Relaxed point defects in ZnAl2Te4 (I-4)

Each is one defect in a periodic cell, named by the atoms that it adds and removes. Nearby atoms may have rearranged, and its site needn't be the most stable one. Unless it was free, the lattice is the bulk crystal's, which may come from another functional.

One Te vacancy (Al16Te31Zn8, charge -3, atomic moments summing to 0.4 μB), relaxed in r2SCAN+rVV10:
55
Lattice="-12.0054 0 0 0 -12.0054 0 -6.0027 -6.0027 11.8332" pbc="T T T"
Te -4.342 -10.641 1.587
Te -10.448 -10.538 1.575
Te -7.567 -7.468 1.576
Te -1.619 -7.439 1.557
Te -4.418 -4.558 1.552
Te -10.415 -4.545 1.562
Te -7.586 -1.436 1.558
Te -1.57 -1.437 1.567
Al -5.943 -9.051 2.944
Al -12.073 -8.976 3.01
Al -5.99 -3.007 2.967
Al -11.921 -2.911 3.026
Te -7.528 -10.546 4.333
Te -10.445 -7.355 4.289
Te -7.537 -4.625 4.341
Te -4.449 -13.43 4.378
Te -10.385 -13.346 4.411
Te -4.408 -7.437 4.358
Te -13.558 -4.505 4.358
Te -13.335 -10.66 4.533
Zn -8.957 -14.979 5.866
Al -6.058 -12.013 5.919
Zn -9.598 -9.448 5.915
Zn -14.957 -9.107 5.856
Al -6.046 -6.107 5.946
Al -11.994 -5.982 5.876
Zn -14.962 -14.928 6.009
Al -11.136 -11.415 6.373
Te -7.57 -7.669 7.389
Te -13.378 -13.479 7.453
Te -7.503 -13.505 7.505
Te -4.606 -10.439 7.476
Te -13.392 -7.583 7.452
Te -4.596 -4.495 7.463
Te -10.589 -4.409 7.455
Al -9.505 -11.844 8.48
Al -15.009 -12.074 8.81
Al -8.992 -6.022 8.802
Al -14.996 -6.034 8.852
Te -7.453 -16.43 10.238
Te -13.437 -10.456 10.231
Te -7.605 -10.524 10.179
Te -16.575 -7.61 10.25
Te -10.549 -7.606 10.238
Te -13.455 -16.437 10.266
Te -10.597 -13.652 10.268
Te -16.6 -13.56 10.295
Zn -6.001 -17.999 11.819
Al -15.024 -14.999 11.828
Al -9.031 -15.009 11.82
Zn -11.984 -12.057 11.803
Zn -6.089 -11.926 11.809
Al -14.984 -9.022 11.814
Al -8.95 -9.033 11.797
Zn -11.982 -6.019 11.825

Zn in place of one Te atom (Al16Te31Zn9, charge +1, atomic moments summing to 0.4 μB), relaxed in r2SCAN+rVV10:
56
Lattice="-12.0054 0 0 0 -12.0054 0 -6.0027 -6.0027 11.8332" pbc="T T T"
Al -2.971 -9.058 0.004
Zn -5.964 -6.078 0.037
Zn -11.972 -6.003 0.068
Al -2.985 -3.004 0.061
Te -4.396 -10.644 1.548
Te -7.589 -1.437 1.545
Te -10.406 -10.625 1.565
Te -7.612 -7.45 1.579
Te -1.599 -7.456 1.575
Te -4.418 -4.59 1.6
Te -10.334 -4.526 1.564
Te -1.585 -1.398 1.597
Al -12.037 -9.071 2.916
Al -5.989 -9.042 2.899
Al -6.029 -3.02 2.964
Al -11.952 -2.935 2.97
Te -13.644 -10.596 4.328
Te -7.587 -10.618 4.316
Te -10.531 -7.393 4.293
Te -4.475 -7.416 4.322
Te -13.543 -4.574 4.296
Te -4.494 -13.415 4.365
Te -7.606 -4.559 4.404
Te -10.476 -13.317 4.455
Zn -8.697 -8.643 5.571
Zn -3.045 -8.991 5.886
Al -12.031 -5.975 5.923
Al -6 -5.99 5.918
Zn -3.028 -3.033 5.854
Zn -9.034 -14.95 5.963
Al -6.034 -11.998 5.964
Al -12.133 -11.918 6.006
Te -13.451 -13.662 7.483
Te -4.589 -10.438 7.498
Te -13.398 -7.617 7.452
Te -7.375 -7.615 7.518
Te -10.601 -4.448 7.498
Te -4.577 -4.44 7.478
Te -7.535 -13.449 7.555
Zn -11.165 -10.694 8.073
Al -15.046 -12.092 8.839
Al -14.979 -6.019 8.849
Al -9.02 -6.031 8.864
Al -9.081 -11.876 9.023
Te -7.428 -16.46 10.236
Te -13.365 -10.535 10.183
Te -10.557 -7.689 10.219
Te -16.545 -7.611 10.224
Te -13.436 -16.436 10.258
Te -10.561 -13.651 10.296
Te -16.611 -13.609 10.294
Te -7.394 -10.385 10.349
Al -15.018 -15.034 11.832
Al -14.942 -8.993 11.768
Zn -11.995 -6.049 11.784
Zn -5.991 -6.038 11.81
